Relaxed structures from a DFT study of AlCl3 adsorbed on Al-terminated RuAl(100) precovered with 3.1 (Cp) per nm²

They can include metastable forms and reference structures, such as a clean host or a free molecule. Learned potentials proposed many of the starting structures, and made any amorphous part.

A slab (Al72C25H25Ru54), relaxed in rev-vdW-DF2 with the first 72 atoms held:
176
Lattice="12.6974 0 0 0 12.6974 0 0 0 27.5" pbc="T T F"
Al 0 0 6
Al 4.233 0 6
Al 8.465 0 6
Al 2.116 2.116 6
Al 6.349 2.116 6
Al 10.581 2.116 6
Al 0 4.233 6
Al 4.233 4.233 6
Al 8.465 4.233 6
Al 2.116 6.349 6
Al 6.349 6.349 6
Al 10.581 6.349 6
Al 0 8.465 6
Al 4.233 8.465 6
Al 8.465 8.465 6
Al 2.116 10.581 6
Al 6.349 10.581 6
Al 10.581 10.581 6
Ru 2.116 0 7.496
Ru 6.349 0 7.496
Ru 10.581 0 7.496
Ru 0 2.116 7.496
Ru 4.233 2.116 7.496
Ru 8.465 2.116 7.496
Ru 2.116 4.233 7.496
Ru 6.349 4.233 7.496
Ru 10.581 4.233 7.496
Ru 0 6.349 7.496
Ru 4.233 6.349 7.496
Ru 8.465 6.349 7.496
Ru 2.116 8.465 7.496
Ru 6.349 8.465 7.496
Ru 10.581 8.465 7.496
Ru 0 10.581 7.496
Ru 4.233 10.581 7.496
Ru 8.465 10.581 7.496
Al 0 0 8.993
Al 4.233 0 8.993
Al 8.465 0 8.993
Al 2.116 2.116 8.993
Al 6.349 2.116 8.993
Al 10.581 2.116 8.993
Al 0 4.233 8.993
Al 4.233 4.233 8.993
Al 8.465 4.233 8.993
Al 2.116 6.349 8.993
Al 6.349 6.349 8.993
Al 10.581 6.349 8.993
Al 0 8.465 8.993
Al 4.233 8.465 8.993
Al 8.465 8.465 8.993
Al 2.116 10.581 8.993
Al 6.349 10.581 8.993
Al 10.581 10.581 8.993
Ru 2.116 0 10.489
Ru 6.349 0 10.489
Ru 10.581 0 10.489
Ru 0 2.116 10.489
Ru 4.233 2.116 10.489
Ru 8.465 2.116 10.489
Ru 2.116 4.233 10.489
Ru 6.349 4.233 10.489
Ru 10.581 4.233 10.489
Ru 0 6.349 10.489
Ru 4.233 6.349 10.489
Ru 8.465 6.349 10.489
Ru 2.116 8.465 10.489
Ru 6.349 8.465 10.489
Ru 10.581 8.465 10.489
Ru 0 10.581 10.489
Ru 4.233 10.581 10.489
Ru 8.465 10.581 10.489
Al 4.24 0.014 11.979
Al 12.688 0.009 11.967
Al 2.128 2.125 11.979
Al 6.323 2.114 11.97
Al 10.593 2.107 11.96
Al 0.009 4.231 11.978
Al 4.222 4.205 11.974
Al 8.47 4.252 11.961
Al 2.107 6.35 11.964
Al 6.368 6.348 11.966
Al 10.573 6.346 11.961
Al 0.01 8.46 11.961
Al 4.234 8.478 11.962
Al 8.452 8.461 11.971
Al 2.111 10.569 11.965
Al 6.35 10.58 11.969
Al 10.584 10.599 11.963
Al 8.462 12.68 11.967
Ru 8.448 2.107 13.443
Ru 4.251 6.343 13.443
Ru 6.32 0.013 13.531
Ru 12.687 2.147 13.55
Ru 6.346 4.226 13.51
Ru 10.605 4.237 13.519
Ru 0.004 6.325 13.535
Ru 6.376 8.447 13.538
Ru 10.56 8.491 13.463
Ru -0.001 10.582 13.527
Ru 4.212 10.579 13.518
Ru 8.484 10.589 13.531
Ru 2.136 12.682 13.479
Ru 4.266 2.122 13.614
Ru 2.103 4.23 13.559
Ru 8.435 6.354 13.569
Ru 2.114 8.486 13.561
Ru 10.575 12.671 13.562
Al 10.57 6.39 14.745
Al 6.346 10.578 14.728
Al 0.033 0.016 14.761
Al 8.438 0.047 14.832
Al 2.119 2.089 14.787
Al 10.527 2.109 14.763
Al 8.475 4.195 14.761
Al 4.238 4.294 14.841
Al 2.159 6.356 14.776
Al 4.253 8.413 14.78
Al 12.654 8.449 14.758
Al 6.422 2.126 14.933
Al 6.298 6.327 14.924
Al 8.51 8.473 14.917
Al 10.6 10.539 14.904
Al 2.096 10.618 14.901
Al 4.189 12.686 14.931
Al 0.023 4.248 15.046
H 11.235 4.337 16.882
C 12.31 4.29 17.119
C 5.94 6.265 17.14
C 6.886 1.949 17.171
C 5.073 5.114 17.249
C 8.94 8.575 17.25
C 9.265 9.96 17.242
H 4.087 10.253 17.203
H 8.544 10.772 17.215
C 3.404 11.098 17.234
C 3.787 12.473 17.237
C 7.559 0.673 17.257
H 5.411 4.083 17.319
C 10.67 10.099 17.303
C 1.998 11.018 17.315
H 7.054 12.406 17.292
H 5.834 2.071 17.448
C 7.893 2.944 17.429
C 3.76 5.557 17.436
H 7 6.238 17.41
C 5.099 7.414 17.366
H 4.792 0.122 17.486
C 2.585 0.536 17.462
C 8.925 0.905 17.476
H 12.533 2.074 17.533
C 3.776 6.983 17.509
C 10.172 7.861 17.461
H 7.946 8.187 17.48
H 5.464 8.435 17.483
C 11.216 8.78 17.48
H 1.427 10.104 17.482
H 11.209 11.03 17.485
C 1.505 12.358 17.492
H 9.689 0.144 17.628
H 2.533 1.617 17.602
C 9.131 2.313 17.572
H 7.705 4.01 17.566
H 2.884 4.927 17.571
H 10.262 6.786 17.624
H 12.663 6.459 17.674
H 2.91 7.617 17.701
H 12.269 8.556 17.66
H 0.463 12.63 17.67
H 10.076 2.798 17.808
C 0.092 3.095 17.814
C 0.155 5.41 17.889
C 0.907 3.479 18.856
C 0.932 4.917 18.911
H 1.445 2.813 19.532
H 1.501 5.508 19.629

A slab (Al72C25H25Ru54), relaxed in rev-vdW-DF2 with the first 72 atoms held:
176
Lattice="12.6974 0 0 0 12.6974 0 0 0 27.5" pbc="T T F"
Al 0 0 6
Al 4.233 0 6
Al 8.465 0 6
Al 2.116 2.116 6
Al 6.349 2.116 6
Al 10.581 2.116 6
Al 0 4.233 6
Al 4.233 4.233 6
Al 8.465 4.233 6
Al 2.116 6.349 6
Al 6.349 6.349 6
Al 10.581 6.349 6
Al 0 8.465 6
Al 4.233 8.465 6
Al 8.465 8.465 6
Al 2.116 10.581 6
Al 6.349 10.581 6
Al 10.581 10.581 6
Ru 2.116 0 7.496
Ru 6.349 0 7.496
Ru 10.581 0 7.496
Ru 0 2.116 7.496
Ru 4.233 2.116 7.496
Ru 8.465 2.116 7.496
Ru 2.116 4.233 7.496
Ru 6.349 4.233 7.496
Ru 10.581 4.233 7.496
Ru 0 6.349 7.496
Ru 4.233 6.349 7.496
Ru 8.465 6.349 7.496
Ru 2.116 8.465 7.496
Ru 6.349 8.465 7.496
Ru 10.581 8.465 7.496
Ru 0 10.581 7.496
Ru 4.233 10.581 7.496
Ru 8.465 10.581 7.496
Al 0 0 8.993
Al 4.233 0 8.993
Al 8.465 0 8.993
Al 2.116 2.116 8.993
Al 6.349 2.116 8.993
Al 10.581 2.116 8.993
Al 0 4.233 8.993
Al 4.233 4.233 8.993
Al 8.465 4.233 8.993
Al 2.116 6.349 8.993
Al 6.349 6.349 8.993
Al 10.581 6.349 8.993
Al 0 8.465 8.993
Al 4.233 8.465 8.993
Al 8.465 8.465 8.993
Al 2.116 10.581 8.993
Al 6.349 10.581 8.993
Al 10.581 10.581 8.993
Ru 2.116 0 10.489
Ru 6.349 0 10.489
Ru 10.581 0 10.489
Ru 0 2.116 10.489
Ru 4.233 2.116 10.489
Ru 8.465 2.116 10.489
Ru 2.116 4.233 10.489
Ru 6.349 4.233 10.489
Ru 10.581 4.233 10.489
Ru 0 6.349 10.489
Ru 4.233 6.349 10.489
Ru 8.465 6.349 10.489
Ru 2.116 8.465 10.489
Ru 6.349 8.465 10.489
Ru 10.581 8.465 10.489
Ru 0 10.581 10.489
Ru 4.233 10.581 10.489
Ru 8.465 10.581 10.489
Al 4.24 0.014 11.978
Al 12.688 0.009 11.967
Al 2.128 2.125 11.979
Al 6.323 2.114 11.97
Al 10.593 2.107 11.96
Al 0.01 4.231 11.978
Al 4.222 4.205 11.975
Al 8.47 4.252 11.961
Al 2.107 6.35 11.964
Al 6.368 6.348 11.966
Al 10.573 6.345 11.961
Al 0.01 8.459 11.961
Al 4.234 8.478 11.962
Al 8.452 8.461 11.971
Al 2.111 10.569 11.965
Al 6.35 10.58 11.969
Al 10.584 10.599 11.963
Al 8.462 12.68 11.967
Ru 8.448 2.106 13.443
Ru 4.251 6.342 13.443
Ru 6.321 0.012 13.531
Ru 12.687 2.147 13.55
Ru 6.346 4.226 13.51
Ru 10.605 4.236 13.519
Ru 0.004 6.324 13.536
Ru 6.376 8.447 13.538
Ru 10.56 8.49 13.463
Ru -0.001 10.582 13.527
Ru 4.212 10.579 13.518
Ru 8.484 10.589 13.531
Ru 2.136 12.681 13.479
Ru 4.266 2.122 13.614
Ru 2.103 4.23 13.559
Ru 8.435 6.354 13.569
Ru 2.114 8.486 13.561
Ru 10.575 12.67 13.562
Al 10.57 6.389 14.745
Al 6.346 10.577 14.728
Al 0.033 0.015 14.76
Al 8.439 0.047 14.832
Al 2.119 2.089 14.786
Al 10.527 2.108 14.763
Al 8.475 4.195 14.76
Al 4.238 4.293 14.843
Al 2.159 6.356 14.776
Al 4.253 8.413 14.779
Al 12.654 8.449 14.758
Al 6.423 2.125 14.933
Al 6.298 6.327 14.924
Al 8.51 8.473 14.917
Al 10.6 10.538 14.904
Al 2.096 10.618 14.902
Al 4.19 12.686 14.93
Al 0.023 4.247 15.047
H 11.236 4.33 16.883
C 12.311 4.284 17.12
C 5.939 6.26 17.14
C 6.891 1.944 17.172
C 5.078 5.104 17.246
C 8.941 8.57 17.249
C 9.267 9.956 17.243
H 4.099 10.257 17.202
H 8.546 10.767 17.217
C 3.411 11.098 17.234
C 3.787 12.475 17.24
C 7.562 0.667 17.255
H 5.422 4.075 17.315
C 10.672 10.094 17.303
C 2.005 11.011 17.311
H 7.055 12.4 17.29
C 7.9 2.937 17.431
C 3.763 5.539 17.435
H 6.998 6.238 17.41
C 5.091 7.404 17.369
H 4.79 0.129 17.487
C 2.581 0.532 17.462
C 8.928 0.895 17.473
H 5.84 2.067 17.451
H 12.536 2.067 17.532
C 3.77 6.965 17.511
C 10.174 7.856 17.459
H 7.948 8.182 17.48
H 5.45 8.427 17.487
C 11.218 8.774 17.478
H 1.439 10.094 17.48
H 11.211 11.025 17.485
C 1.505 12.349 17.489
H 9.691 0.133 17.624
H 2.524 1.612 17.603
C 9.137 2.303 17.57
H 7.715 4.003 17.568
H 2.89 4.904 17.57
H 10.264 6.78 17.622
H 12.662 6.452 17.678
H 2.901 7.594 17.704
H 12.271 8.55 17.657
H 0.462 12.616 17.666
H 10.084 2.786 17.807
C 0.094 3.088 17.814
C 0.155 5.403 17.892
C 0.908 3.472 18.857
C 0.933 4.91 18.913
H 1.446 2.806 19.532
H 1.501 5.5 19.632

A slab (Al72C25H25Ru54), relaxed in rev-vdW-DF2 with the first 72 atoms held:
176
Lattice="12.6974 0 0 0 12.6974 0 0 0 27.5" pbc="T T F"
Al 0 0 6
Al 4.233 0 6
Al 8.465 0 6
Al 2.116 2.116 6
Al 6.349 2.116 6
Al 10.581 2.116 6
Al 0 4.233 6
Al 4.233 4.233 6
Al 8.465 4.233 6
Al 2.116 6.349 6
Al 6.349 6.349 6
Al 10.581 6.349 6
Al 0 8.465 6
Al 4.233 8.465 6
Al 8.465 8.465 6
Al 2.116 10.581 6
Al 6.349 10.581 6
Al 10.581 10.581 6
Ru 2.116 0 7.496
Ru 6.349 0 7.496
Ru 10.581 0 7.496
Ru 0 2.116 7.496
Ru 4.233 2.116 7.496
Ru 8.465 2.116 7.496
Ru 2.116 4.233 7.496
Ru 6.349 4.233 7.496
Ru 10.581 4.233 7.496
Ru 0 6.349 7.496
Ru 4.233 6.349 7.496
Ru 8.465 6.349 7.496
Ru 2.116 8.465 7.496
Ru 6.349 8.465 7.496
Ru 10.581 8.465 7.496
Ru 0 10.581 7.496
Ru 4.233 10.581 7.496
Ru 8.465 10.581 7.496
Al 0 0 8.993
Al 4.233 0 8.993
Al 8.465 0 8.993
Al 2.116 2.116 8.993
Al 6.349 2.116 8.993
Al 10.581 2.116 8.993
Al 0 4.233 8.993
Al 4.233 4.233 8.993
Al 8.465 4.233 8.993
Al 2.116 6.349 8.993
Al 6.349 6.349 8.993
Al 10.581 6.349 8.993
Al 0 8.465 8.993
Al 4.233 8.465 8.993
Al 8.465 8.465 8.993
Al 2.116 10.581 8.993
Al 6.349 10.581 8.993
Al 10.581 10.581 8.993
Ru 2.116 0 10.489
Ru 6.349 0 10.489
Ru 10.581 0 10.489
Ru 0 2.116 10.489
Ru 4.233 2.116 10.489
Ru 8.465 2.116 10.489
Ru 2.116 4.233 10.489
Ru 6.349 4.233 10.489
Ru 10.581 4.233 10.489
Ru 0 6.349 10.489
Ru 4.233 6.349 10.489
Ru 8.465 6.349 10.489
Ru 2.116 8.465 10.489
Ru 6.349 8.465 10.489
Ru 10.581 8.465 10.489
Ru 0 10.581 10.489
Ru 4.233 10.581 10.489
Ru 8.465 10.581 10.489
Al 4.24 0.014 11.979
Al 12.688 0.009 11.967
Al 2.128 2.125 11.979
Al 6.323 2.114 11.97
Al 10.593 2.107 11.96
Al 0.009 4.231 11.978
Al 4.222 4.205 11.974
Al 8.47 4.252 11.961
Al 2.107 6.35 11.964
Al 6.368 6.348 11.966
Al 10.573 6.346 11.961
Al 0.01 8.46 11.961
Al 4.234 8.478 11.962
Al 8.452 8.461 11.971
Al 2.111 10.569 11.965
Al 6.35 10.58 11.969
Al 10.584 10.599 11.963
Al 8.462 12.68 11.967
Ru 8.448 2.107 13.443
Ru 4.251 6.343 13.443
Ru 6.32 0.013 13.531
Ru 12.687 2.147 13.55
Ru 6.347 4.226 13.51
Ru 10.605 4.237 13.519
Ru 0.004 6.325 13.535
Ru 6.377 8.447 13.538
Ru 10.56 8.491 13.463
Ru -0.001 10.582 13.527
Ru 4.212 10.579 13.518
Ru 8.484 10.589 13.531
Ru 2.136 12.682 13.479
Ru 4.266 2.121 13.613
Ru 2.103 4.23 13.559
Ru 8.435 6.354 13.569
Ru 2.114 8.486 13.562
Ru 10.575 12.671 13.562
Al 10.57 6.389 14.745
Al 6.346 10.578 14.728
Al 0.034 0.016 14.76
Al 8.438 0.047 14.831
Al 2.119 2.089 14.787
Al 10.527 2.109 14.763
Al 8.475 4.195 14.761
Al 4.238 4.293 14.841
Al 2.159 6.356 14.776
Al 4.253 8.413 14.781
Al 12.654 8.449 14.758
Al 6.422 2.126 14.934
Al 6.298 6.327 14.924
Al 8.51 8.474 14.917
Al 10.6 10.539 14.904
Al 2.096 10.618 14.902
Al 4.189 12.686 14.93
Al 0.023 4.248 15.046
H 11.234 4.335 16.882
C 12.31 4.289 17.119
C 5.941 6.266 17.139
C 6.885 1.95 17.171
C 5.072 5.117 17.25
C 8.94 8.576 17.249
C 9.266 9.962 17.242
H 4.089 10.253 17.203
H 8.546 10.774 17.215
C 3.405 11.098 17.234
C 3.788 12.474 17.237
C 7.558 0.674 17.257
H 5.407 4.086 17.321
C 10.671 10.099 17.303
C 1.999 11.018 17.314
H 7.054 12.407 17.293
H 5.833 2.072 17.448
C 7.892 2.945 17.429
C 3.76 5.563 17.438
H 7 6.237 17.41
C 5.102 7.417 17.365
H 4.792 0.123 17.486
C 2.585 0.536 17.461
C 8.924 0.906 17.477
H 12.535 2.073 17.533
C 3.778 6.988 17.51
C 10.172 7.862 17.461
H 7.947 8.188 17.48
H 5.469 8.437 17.482
C 11.217 8.78 17.48
H 1.429 10.104 17.482
H 11.21 11.031 17.484
C 1.506 12.358 17.491
H 9.688 0.145 17.629
H 2.533 1.617 17.602
C 9.13 2.314 17.572
H 7.705 4.011 17.565
H 2.883 4.934 17.573
H 10.262 6.786 17.624
H 12.66 6.458 17.674
H 2.913 7.624 17.702
H 12.269 8.556 17.66
H 0.464 12.629 17.669
H 10.076 2.799 17.809
C 0.093 3.095 17.814
C 0.154 5.41 17.889
C 0.908 3.479 18.856
C 0.932 4.917 18.911
H 1.447 2.814 19.531
H 1.5 5.508 19.629

A slab (Al72C25H25Ru54), relaxed in rev-vdW-DF2 with the first 72 atoms held:
176
Lattice="12.6974 0 0 0 12.6974 0 0 0 27.5" pbc="T T F"
Al 0 0 6
Al 4.233 0 6
Al 8.465 0 6
Al 2.116 2.116 6
Al 6.349 2.116 6
Al 10.581 2.116 6
Al 0 4.233 6
Al 4.233 4.233 6
Al 8.465 4.233 6
Al 2.116 6.349 6
Al 6.349 6.349 6
Al 10.581 6.349 6
Al 0 8.465 6
Al 4.233 8.465 6
Al 8.465 8.465 6
Al 2.116 10.581 6
Al 6.349 10.581 6
Al 10.581 10.581 6
Ru 2.116 0 7.496
Ru 6.349 0 7.496
Ru 10.581 0 7.496
Ru 0 2.116 7.496
Ru 4.233 2.116 7.496
Ru 8.465 2.116 7.496
Ru 2.116 4.233 7.496
Ru 6.349 4.233 7.496
Ru 10.581 4.233 7.496
Ru 0 6.349 7.496
Ru 4.233 6.349 7.496
Ru 8.465 6.349 7.496
Ru 2.116 8.465 7.496
Ru 6.349 8.465 7.496
Ru 10.581 8.465 7.496
Ru 0 10.581 7.496
Ru 4.233 10.581 7.496
Ru 8.465 10.581 7.496
Al 0 0 8.993
Al 4.233 0 8.993
Al 8.465 0 8.993
Al 2.116 2.116 8.993
Al 6.349 2.116 8.993
Al 10.581 2.116 8.993
Al 0 4.233 8.993
Al 4.233 4.233 8.993
Al 8.465 4.233 8.993
Al 2.116 6.349 8.993
Al 6.349 6.349 8.993
Al 10.581 6.349 8.993
Al 0 8.465 8.993
Al 4.233 8.465 8.993
Al 8.465 8.465 8.993
Al 2.116 10.581 8.993
Al 6.349 10.581 8.993
Al 10.581 10.581 8.993
Ru 2.116 0 10.489
Ru 6.349 0 10.489
Ru 10.581 0 10.489
Ru 0 2.116 10.489
Ru 4.233 2.116 10.489
Ru 8.465 2.116 10.489
Ru 2.116 4.233 10.489
Ru 6.349 4.233 10.489
Ru 10.581 4.233 10.489
Ru 0 6.349 10.489
Ru 4.233 6.349 10.489
Ru 8.465 6.349 10.489
Ru 2.116 8.465 10.489
Ru 6.349 8.465 10.489
Ru 10.581 8.465 10.489
Ru 0 10.581 10.489
Ru 4.233 10.581 10.489
Ru 8.465 10.581 10.489
Al 4.241 0.014 11.978
Al 12.688 0.009 11.967
Al 2.128 2.125 11.979
Al 6.323 2.114 11.97
Al 10.593 2.107 11.96
Al 0.009 4.231 11.978
Al 4.222 4.205 11.974
Al 8.47 4.252 11.961
Al 2.107 6.35 11.964
Al 6.368 6.348 11.966
Al 10.573 6.346 11.961
Al 0.01 8.46 11.961
Al 4.234 8.478 11.962
Al 8.452 8.461 11.971
Al 2.111 10.569 11.965
Al 6.35 10.58 11.969
Al 10.584 10.599 11.963
Al 8.462 12.68 11.967
Ru 8.448 2.107 13.443
Ru 4.251 6.344 13.444
Ru 6.321 0.013 13.531
Ru 12.687 2.147 13.549
Ru 6.347 4.227 13.511
Ru 10.605 4.237 13.519
Ru 0.004 6.325 13.536
Ru 6.377 8.447 13.537
Ru 10.56 8.491 13.463
Ru -0.001 10.582 13.527
Ru 4.212 10.578 13.519
Ru 8.484 10.59 13.531
Ru 2.136 12.681 13.478
Ru 4.266 2.121 13.612
Ru 2.103 4.23 13.559
Ru 8.435 6.355 13.569
Ru 2.115 8.486 13.562
Ru 10.575 12.671 13.562
Al 10.57 6.39 14.745
Al 6.347 10.578 14.728
Al 0.034 0.016 14.76
Al 8.439 0.048 14.831
Al 2.119 2.089 14.786
Al 10.528 2.109 14.762
Al 8.475 4.195 14.762
Al 4.237 4.293 14.836
Al 2.159 6.356 14.775
Al 4.254 8.412 14.784
Al 12.654 8.449 14.759
Al 6.421 2.127 14.935
Al 6.299 6.327 14.924
Al 8.511 8.474 14.916
Al 10.6 10.539 14.904
Al 2.096 10.618 14.902
Al 4.19 12.685 14.929
Al 0.022 4.249 15.047
H 11.232 4.336 16.881
C 12.307 4.285 17.12
C 5.946 6.28 17.14
C 6.876 1.957 17.17
C 9.271 9.961 17.243
H 4.093 10.254 17.205
H 8.55 10.773 17.218
C 3.409 11.098 17.235
C 3.789 12.473 17.239
C 7.55 0.681 17.26
H 5.372 4.111 17.335
C 5.056 5.148 17.259
C 8.945 8.575 17.25
C 10.676 10.099 17.302
C 2.002 11.016 17.313
H 7.048 12.413 17.293
H 5.824 2.079 17.445
C 7.882 2.953 17.428
C 3.753 5.619 17.445
H 7.005 6.234 17.409
C 5.13 7.448 17.358
H 4.793 0.123 17.486
C 2.586 0.535 17.46
C 8.915 0.914 17.481
H 12.524 2.066 17.519
C 3.798 7.045 17.507
C 10.178 7.861 17.459
H 7.952 8.187 17.482
H 5.515 8.462 17.467
C 11.222 8.78 17.477
H 1.433 10.101 17.482
H 11.215 11.03 17.483
C 1.507 12.355 17.489
H 9.68 0.155 17.636
H 2.532 1.615 17.601
C 9.12 2.323 17.575
H 7.692 4.018 17.563
H 2.864 5.009 17.583
H 10.267 6.786 17.622
H 12.662 6.45 17.691
H 2.946 7.698 17.697
H 12.275 8.555 17.655
H 0.465 12.626 17.666
H 10.065 2.808 17.813
C 0.084 3.085 17.808
C 0.151 5.399 17.899
C 0.897 3.46 18.855
C 0.924 4.898 18.92
H 1.432 2.79 19.527
H 1.49 5.483 19.644

A slab (Al73C25Cl3H25Ru54), relaxed in rev-vdW-DF2 with the first 72 atoms held:
180
Lattice="12.6974 0 0 0 12.6974 0 0 0 30" pbc="T T F"
Al 0 0 6
Al 4.233 0 6
Al 8.465 0 6
Al 2.116 2.116 6
Al 6.349 2.116 6
Al 10.581 2.116 6
Al 0 4.233 6
Al 4.233 4.233 6
Al 8.465 4.233 6
Al 2.116 6.349 6
Al 6.349 6.349 6
Al 10.581 6.349 6
Al 0 8.465 6
Al 4.233 8.465 6
Al 8.465 8.465 6
Al 2.116 10.581 6
Al 6.349 10.581 6
Al 10.581 10.581 6
Ru 2.116 0 7.496
Ru 6.349 0 7.496
Ru 10.581 0 7.496
Ru 0 2.116 7.496
Ru 4.233 2.116 7.496
Ru 8.465 2.116 7.496
Ru 2.116 4.233 7.496
Ru 6.349 4.233 7.496
Ru 10.581 4.233 7.496
Ru 0 6.349 7.496
Ru 4.233 6.349 7.496
Ru 8.465 6.349 7.496
Ru 2.116 8.465 7.496
Ru 6.349 8.465 7.496
Ru 10.581 8.465 7.496
Ru 0 10.581 7.496
Ru 4.233 10.581 7.496
Ru 8.465 10.581 7.496
Al 0 0 8.993
Al 4.233 0 8.993
Al 8.465 0 8.993
Al 2.116 2.116 8.993
Al 6.349 2.116 8.993
Al 10.581 2.116 8.993
Al 0 4.233 8.993
Al 4.233 4.233 8.993
Al 8.465 4.233 8.993
Al 2.116 6.349 8.993
Al 6.349 6.349 8.993
Al 10.581 6.349 8.993
Al 0 8.465 8.993
Al 4.233 8.465 8.993
Al 8.465 8.465 8.993
Al 2.116 10.581 8.993
Al 6.349 10.581 8.993
Al 10.581 10.581 8.993
Ru 2.116 0 10.489
Ru 6.349 0 10.489
Ru 10.581 0 10.489
Ru 0 2.116 10.489
Ru 4.233 2.116 10.489
Ru 8.465 2.116 10.489
Ru 2.116 4.233 10.489
Ru 6.349 4.233 10.489
Ru 10.581 4.233 10.489
Ru 0 6.349 10.489
Ru 4.233 6.349 10.489
Ru 8.465 6.349 10.489
Ru 2.116 8.465 10.489
Ru 6.349 8.465 10.489
Ru 10.581 8.465 10.489
Ru 0 10.581 10.489
Ru 4.233 10.581 10.489
Ru 8.465 10.581 10.489
Al 10.597 2.133 11.941
Al 4.244 8.455 11.93
Al 2.098 10.593 11.945
Al 4.232 0.034 11.964
Al 2.132 2.105 11.979
Al 6.314 2.123 11.967
Al 4.233 4.212 11.973
Al 12.69 4.241 11.965
Al 8.467 4.267 11.968
Al 2.108 6.336 11.953
Al 6.369 6.336 11.979
Al 10.56 6.386 12.025
Al 8.507 8.469 12.026
Al 12.657 8.453 12.003
Al 10.581 10.544 12.001
Al 6.375 10.574 11.956
Al 0.007 12.692 11.954
Al 8.456 12.672 11.952
Ru 8.457 2.103 13.411
Ru 4.229 10.601 13.412
Ru 2.133 0.014 13.512
Ru 6.344 0.003 13.496
Ru 10.565 0.03 13.475
Ru 12.689 2.135 13.507
Ru 2.097 4.191 13.492
Ru 6.338 4.238 13.529
Ru 10.604 4.233 13.539
Ru 12.675 6.331 13.535
Ru 4.261 6.354 13.498
Ru 6.341 8.435 13.503
Ru 2.143 8.47 13.464
Ru 0.033 10.555 13.525
Ru 8.456 10.613 13.549
Ru 4.237 2.084 13.613
Ru 8.441 6.362 13.589
Ru 10.607 8.475 13.964
Al 2.132 6.318 14.7
Al 4.234 8.519 14.741
Al 0.007 12.693 14.7
Al 6.416 2.113 14.832
Al 10.511 2.121 14.787
Al 4.207 4.235 14.787
Al 8.459 4.182 14.763
Al 2.188 10.6 14.82
Al 6.289 10.578 14.771
Al 10.597 10.734 14.808
Al 8.437 0.063 14.896
Al 2.1 2.107 14.937
Al 0.036 4.232 14.93
Al 0.191 8.421 14.899
Al 8.336 8.503 14.919
Al 4.245 12.625 14.918
Al 10.544 6.235 14.965
Al 6.323 6.29 15.049
Al 10.711 8.671 16.689
H 6.188 7.623 16.919
C 8.338 0.558 17.12
H 12.265 1.98 17.14
H 3.744 6.597 17.137
C 6.009 6.556 17.116
C 4.115 12.159 17.103
C 7.286 1.548 17.201
C 1.787 2.236 17.19
C 0.423 2.647 17.184
Cl 0.355 8.262 17.179
Cl 8.273 8.868 17.192
C 2.958 11.29 17.211
H 6.227 1.327 17.349
C 9.572 1.268 17.302
C 0.371 4.054 17.287
Cl 10.438 6.413 17.35
H 1.921 11.616 17.285
H 12.358 12.011 17.271
H 4.088 0.517 17.392
H 2.101 1.217 17.415
C 9.293 2.64 17.408
C 7.88 2.811 17.352
C 5.259 11.322 17.354
H 8.212 12.213 17.427
H 10.534 0.781 17.46
C 2.571 3.42 17.452
H 7.344 3.749 17.498
C 1.718 4.513 17.497
H 12.176 4.644 17.499
C 3.408 9.984 17.456
C 4.828 10.004 17.535
H 9.851 11.014 17.466
H 6.278 11.674 17.495
H 3.651 3.442 17.592
H 10.016 3.434 17.597
C 4.662 6.233 17.596
H 2.77 9.119 17.627
H 1.994 5.549 17.68
H 5.459 9.158 17.795
C 10.757 10.512 17.822
C 11.994 11.258 17.974
C 6.903 5.972 18.114
H 7.985 6.072 18.106
C 4.761 5.474 18.741
C 10.672 9.674 19.037
C 6.154 5.306 19.056
C 12.635 10.847 19.123
H 3.933 5.08 19.327
H 9.816 9.072 19.332
H 0.908 11.192 19.477
C 11.825 9.862 19.771
H 6.543 4.738 19.901
H 12.076 9.35 20.698
